Relaxed structures: Ti2Ni3

In Ti2Ni3, every Ni atom was replaced by Pt or Au. Each began in the structure of Ti2Ni3, and the atoms and the lattice relaxed within its symmetry.

Ti2Au3 (Cmcm), spin-polarized, relaxed in PBEsol (GPAW):
{"group": "Cmcm", "cell": {"a": 14.468, "b": 4.865, "c": 4.703}, "sites": [["Au", "4c", 0, 0.3148, 0.25], ["Au", "8g", 0.1973, 0.2989, 0.25], ["Ti", "8g", 0.1028, 0.2005, 0.75]]}

Ti2Pt3 (Cmcm), held on the lattice of Ti2Ni3, relaxed in r2SCAN (VASP):
{"group": "Cmcm", "cell": {"a": 13.267, "b": 4.426, "c": 4.303}, "sites": [["Pt", "4c", 0, 0.3069, 0.25], ["Pt", "8g", 0.1959, 0.3049, 0.25], ["Ti", "8g", 0.1043, 0.2004, 0.75]]}

Ti2Pt3 (Cmcm), held on the lattice of Ti2Ni3, relaxed in PBEsol (GPAW):
{"group": "Cmcm", "cell": {"a": 13.165, "b": 4.415, "c": 4.277}, "sites": [["Pt", "4c", 0, 0.3095, 0.25], ["Pt", "8g", 0.1968, 0.3108, 0.25], ["Ti", "8g", 0.1036, 0.194, 0.75]]}
